Relaxed crystal structures

RuSi2O6 (P-31m), relaxed in r2SCAN:
{"group": "P-31m", "cell": {"a": 4.612, "c": 4.252}, "sites": [["Ru", "1a", 0, 0, 0], ["Si", "2d", "1/3", "2/3", 0.5], ["O", "6k", 0.3555, 0, 0.2755]]}

RuSi2O6 (C2/c), relaxed in r2SCAN:
{"group": "C2/c", "cell": {"a": 9.528, "b": 8.686, "c": 5.352, "beta": 110.38}, "sites": [["Ru", "4e", 0, 0.9076, 0.25], ["Si", "8f", 0.3055, 0.0867, 0.2621], ["O", "8f", 0.119, 0.0762, 0.1466], ["O", "8f", 0.3641, 0.2609, 0.3088], ["O", "8f", 0.3596, 0.0052, 0.0405]]}

RuSi2O6 (C2), relaxed in r2SCAN:
{"group": "C2", "cell": {"a": 9.237, "b": 4.597, "c": 6.029, "beta": 94.49}, "sites": [["Ru", "2a", 0, 0.47, 0], ["Si", "4c", 0.2246, 0.7221, 0.6481], ["O", "4c", 0.1839, 0.3671, 0.1392], ["O", "4c", 0.0769, 0.5782, 0.7293], ["O", "4c", 0.8184, -0.0282, 0.5354]]}

RuSi2O6 (P21), relaxed in r2SCAN:
{"group": "P2_1", "cell": {"a": 5.435, "b": 4.726, "c": 32.634, "beta": 91.82}, "sites": [["Ru", "2a", 0.759, 0.0019, 0.115], ["Ru", "2a", 0.2848, 0.5, 0.114], ["Ru", "2a", 0.0849, 0.0058, 0.0394], ["Ru", "2a", 0.591, 0.5124, 0.0373], ["Si", "2a", 0.927, 0.5145, 0.1777], ["Si", "2a", 0.2902, 0.7828, 0.2344], ["Si", "2a", 0.6184, 0.2899, 0.247], ["Si", "2a", 0.9609, -0.0441, 0.3032], ["Si", "2a", 0.3134, 0.2488, 0.3647], ["Si", "2a", 0.6523, 0.7489, 0.3723], ["Si", "2a", 0.9914, 0.4362, 0.4342], ["Si", "2a", 0.3306, 0.7476, 0.4962], ["O", "2a", -0.0089, 0.3062, 0.1393], ["O", "2a", 0.4985, 0.2202, 0.1323], ["O", "2a", 0.5601, 0.707, 0.0904], ["O", "2a", 0.0657, 0.811, 0.0949], ["O", "2a", 0.2881, 0.3256, 0.0604], ["O", "2a", 0.7882, 0.1995, 0.0622], ["O", "2a", 0.8879, 0.6968, 0.0154], ["O", "2a", 0.3844, 0.8191, 0.0158], ["O", "2a", 0.7514, 0.7742, 0.1657], ["O", "2a", 0.8302, 0.3194, 0.214], ["O", "2a", 0.2018, 0.6452, 0.1903], ["O", "2a", 0.5044, 0.5962, 0.2564], ["O", "2a", 0.3961, 0.0964, 0.2287], ["O", "2a", 0.0553, 0.7847, 0.2638], ["O", "2a", 0.7389, 0.1644, 0.2888], ["O", "2a", 0.8573, 0.7438, 0.3373], ["O", "2a", 0.1905, 0.1356, 0.3222], ["O", "2a", 0.5506, 0.0645, 0.3794], ["O", "2a", 0.4142, 0.565, 0.358], ["O", "2a", 0.1074, 0.2396, 0.3993], ["O", "2a", 0.7759, 0.634, 0.4145], ["O", "2a", 0.874, 0.2392, 0.4689], ["O", "2a", 0.2079, 0.6323, 0.4539], ["O", "2a", 0.4309, 0.0641, 0.4893]]}

RuSi2O6 (P21), relaxed in r2SCAN:
{"group": "P2_1", "cell": {"a": 4.754, "b": 4.745, "c": 39.18, "beta": 90.11}, "sites": [["Ru", "2a", 0.755, -0.039, 0.127], ["Ru", "2a", 0.2611, 0.5, 0.0933], ["Ru", "2a", 0.7516, -0.0003, 0.0562], ["Ru", "2a", 0.2505, 0.4967, 0.0196], ["Si", "2a", 0.0516, 0.4661, 0.1703], ["Si", "2a", 0.5548, 0.3138, 0.2152], ["Si", "2a", 0.4258, 0.8124, 0.2595], ["Si", "2a", 0.9263, 0.941, 0.3034], ["Si", "2a", 0.0672, 0.441, 0.3471], ["Si", "2a", 0.5679, 0.3067, 0.3908], ["Si", "2a", 0.4296, 0.8068, 0.4345], ["Si", "2a", 0.9303, 0.9426, 0.4782], ["O", "2a", 0.0289, 0.3024, 0.1331], ["O", "2a", 0.4675, 0.7084, 0.1262], ["O", "2a", 0.9777, 0.7974, 0.0918], ["O", "2a", 0.5438, 0.2011, 0.0926], ["O", "2a", 0.0439, 0.2938, 0.0564], ["O", "2a", 0.4642, 0.6941, 0.0557], ["O", "2a", 0.9528, 0.7996, 0.0184], ["O", "2a", 0.548, 0.1918, 0.0184], ["O", "2a", 0.9535, 0.7884, 0.1644], ["O", "2a", 0.3701, 0.4279, 0.1837], ["O", "2a", 0.8713, 0.3243, 0.2009], ["O", "2a", 0.4839, 0.9935, 0.2255], ["O", "2a", 0.5073, 0.493, 0.2497], ["O", "2a", 0.0995, 0.8386, 0.2702], ["O", "2a", 0.5998, 0.9111, 0.2929], ["O", "2a", 0.993, 0.2641, 0.3131], ["O", "2a", 0.0011, 0.7643, 0.3375], ["O", "2a", 0.3934, 0.402, 0.3573], ["O", "2a", 0.8937, 0.3468, 0.3806], ["O", "2a", 0.5086, 0.9823, 0.4005], ["O", "2a", 0.4886, 0.4823, 0.4248], ["O", "2a", 0.1041, 0.8505, 0.4446], ["O", "2a", 0.6045, 0.8986, 0.4681], ["O", "2a", 0.9879, 0.2673, 0.4879]]}

RuSi2O6 (P21), relaxed in r2SCAN:
{"group": "P2_1", "cell": {"a": 5.437, "b": 4.716, "c": 33.501, "beta": 90.26}, "sites": [["Ru", "2a", 0.743, 0.0044, 0.1123], ["Ru", "2a", 0.2673, 0.502, 0.111], ["Ru", "2a", 0.0789, 0.0079, 0.0385], ["Ru", "2a", 0.5856, 0.5148, 0.0364], ["Si", "2a", 0.8894, 0.509, 0.1753], ["Si", "2a", 0.6044, 0.1794, 0.2442], ["Si", "2a", 0.2734, 0.6656, 0.2376], ["Si", "2a", 0.9421, -0.0532, 0.3052], ["Si", "2a", 0.6518, 0.6015, 0.3687], ["Si", "2a", 0.3147, 0.0971, 0.3733], ["Si", "2a", 0.9872, 0.4073, 0.4355], ["Si", "2a", 0.6681, 0.0881, 0.4966], ["O", "2a", 0.9723, 0.3065, 0.1375], ["O", "2a", 0.4784, 0.2239, 0.1293], ["O", "2a", 0.5452, 0.7116, 0.0879], ["O", "2a", 0.0507, 0.813, 0.0926], ["O", "2a", 0.2788, 0.326, 0.0589], ["O", "2a", 0.7799, 0.2039, 0.061], ["O", "2a", 0.885, 0.6992, 0.015], ["O", "2a", 0.381, 0.82, 0.0153], ["O", "2a", 0.7315, 0.7744, 0.1603], ["O", "2a", 0.1489, 0.6328, 0.1935], ["O", "2a", 0.7549, 0.3156, 0.2078], ["O", "2a", 0.358, 0.3573, 0.2529], ["O", "2a", 0.5155, 0.8608, 0.2345], ["O", "2a", 0.7747, 0.182, 0.2835], ["O", "2a", 0.0851, 0.7821, 0.2703], ["O", "2a", 0.125, 0.1038, 0.3361], ["O", "2a", 0.77, 0.7226, 0.3284], ["O", "2a", 0.4095, 0.7784, 0.3812], ["O", "2a", 0.5574, 0.2802, 0.3626], ["O", "2a", 0.8563, 0.6154, 0.4037], ["O", "2a", 0.1865, 0.2101, 0.4134], ["O", "2a", 0.1227, 0.5967, 0.4691], ["O", "2a", 0.7811, 0.2067, 0.4556], ["O", "2a", 0.5691, 0.7698, 0.4896]]}

RuSi2O6 (P21), relaxed in r2SCAN:
{"group": "P2_1", "cell": {"a": 4.797, "b": 4.788, "c": 19.541, "beta": 89.47}, "sites": [["Ru", "2a", 0.7376, 0.961, 0.1052], ["Ru", "2a", 0.2597, 0.502, 0.0381], ["Si", "2a", -0.0481, 0.4302, 0.1848], ["Si", "2a", 0.4553, 0.2446, 0.2666], ["Si", "2a", 0.5289, 0.7338, 0.3579], ["Si", "2a", 1.0204, 0.8004, 0.4525], ["O", "2a", 0.0454, 0.2774, 0.1137], ["O", "2a", 0.4454, 0.7117, 0.1066], ["O", "2a", 0.9474, 0.7779, 0.0343], ["O", "2a", 0.5468, 0.2064, 0.0366], ["O", "2a", 0.9164, 0.7597, 0.1799], ["O", "2a", 0.1515, 0.3579, 0.2483], ["O", "2a", 0.6515, 0.255, 0.1972], ["O", "2a", 0.4247, 0.9366, 0.2977], ["O", "2a", 0.6066, 0.4392, 0.3226], ["O", "2a", 0.2911, 0.6745, 0.4148], ["O", "2a", 0.7924, 0.8721, 0.3952], ["O", "2a", 1.1063, 0.0781, 0.4936]]}

RuSi2O6 (P21), relaxed in r2SCAN:
{"group": "P2_1", "cell": {"a": 4.735, "b": 4.731, "c": 40.498, "beta": 89.78}, "sites": [["Ru", "2a", 0.7383, 0.961, 0.1237], ["Ru", "2a", 0.2577, 0.4982, 0.0904], ["Ru", "2a", 0.7482, 0.9974, 0.0544], ["Ru", "2a", 0.2493, 0.4956, 0.0189], ["Si", "2a", 0.9582, 0.4307, 0.1623], ["Si", "2a", 0.4634, 0.2391, 0.2022], ["Si", "2a", 0.5232, 0.7226, 0.2468], ["Si", "2a", 0.0123, 0.7677, 0.293], ["Si", "2a", 1.0029, 0.2713, 0.3391], ["Si", "2a", 0.503, 0.2649, 0.3851], ["Si", "2a", 0.5025, 0.7645, 0.4311], ["Si", "2a", 0.0009, 0.7654, 0.477], ["O", "2a", 0.0486, 0.2791, 0.1277], ["O", "2a", 0.4448, 0.708, 0.1241], ["O", "2a", 0.9503, 0.7801, 0.0894], ["O", "2a", 0.5473, 0.2057, 0.0898], ["O", "2a", 0.0488, 0.2858, 0.0545], ["O", "2a", 0.4527, 0.7012, 0.0541], ["O", "2a", 0.9469, 0.7933, 0.018], ["O", "2a", 0.5523, 0.1973, 0.0179], ["O", "2a", 0.9219, 0.7638, 0.1602], ["O", "2a", 0.1571, 0.3576, 0.1933], ["O", "2a", 0.655, 0.2525, 0.1683], ["O", "2a", 0.4264, 0.9291, 0.2174], ["O", "2a", 0.6221, 0.4326, 0.2293], ["O", "2a", 0.2705, 0.6425, 0.2718], ["O", "2a", 0.7715, 0.87, 0.2677], ["O", "2a", 0.1235, 0.0275, 0.3151], ["O", "2a", 0.8829, 0.527, 0.3169], ["O", "2a", 0.7527, 0.1443, 0.3619], ["O", "2a", 0.2529, 0.3884, 0.3624], ["O", "2a", 0.3807, 1.0137, 0.408], ["O", "2a", 0.6258, 0.5138, 0.4082], ["O", "2a", 0.2517, 0.6424, 0.4541], ["O", "2a", 0.7517, 0.8878, 0.454], ["O", "2a", 0.1227, 0.0156, 0.5]]}

RuSi2O6 (P21/c), relaxed in r2SCAN:
{"group": "P2_1/c", "cell": {"a": 14.898, "b": 4.838, "c": 12.406, "beta": 95.75}, "sites": [["Ru", "4e", 0.0147, 0.2191, 0.0534], ["Ru", "4e", 0.0905, 0.2239, 0.286], ["Si", "4e", 0.1559, 0.7157, 0.1329], ["Si", "4e", 0.3032, 0.1808, 0.3754], ["Si", "4e", 0.3349, 0.6975, 0.5182], ["Si", "4e", 0.4425, 0.0472, 0.216], ["O", "4e", 0.0149, 0.609, 0.8083], ["O", "4e", 0.0613, 0.0936, 0.9176], ["O", "4e", 0.0857, 0.5736, 0.0364], ["O", "4e", 0.1153, 0.0309, 0.1489], ["O", "4e", 0.1611, 0.5332, 0.2407], ["O", "4e", 0.1989, 0.0757, 0.3574], ["O", "4e", 0.2522, 0.7389, 0.5912], ["O", "4e", 0.3083, 0.0048, 0.9173], ["O", "4e", 0.3517, 0.1513, 0.2651], ["O", "4e", 0.3575, 0.5055, 0.9692], ["O", "4e", 0.4188, 0.5762, 0.5955], ["O", "4e", 0.4902, 0.6937, 0.792]]}
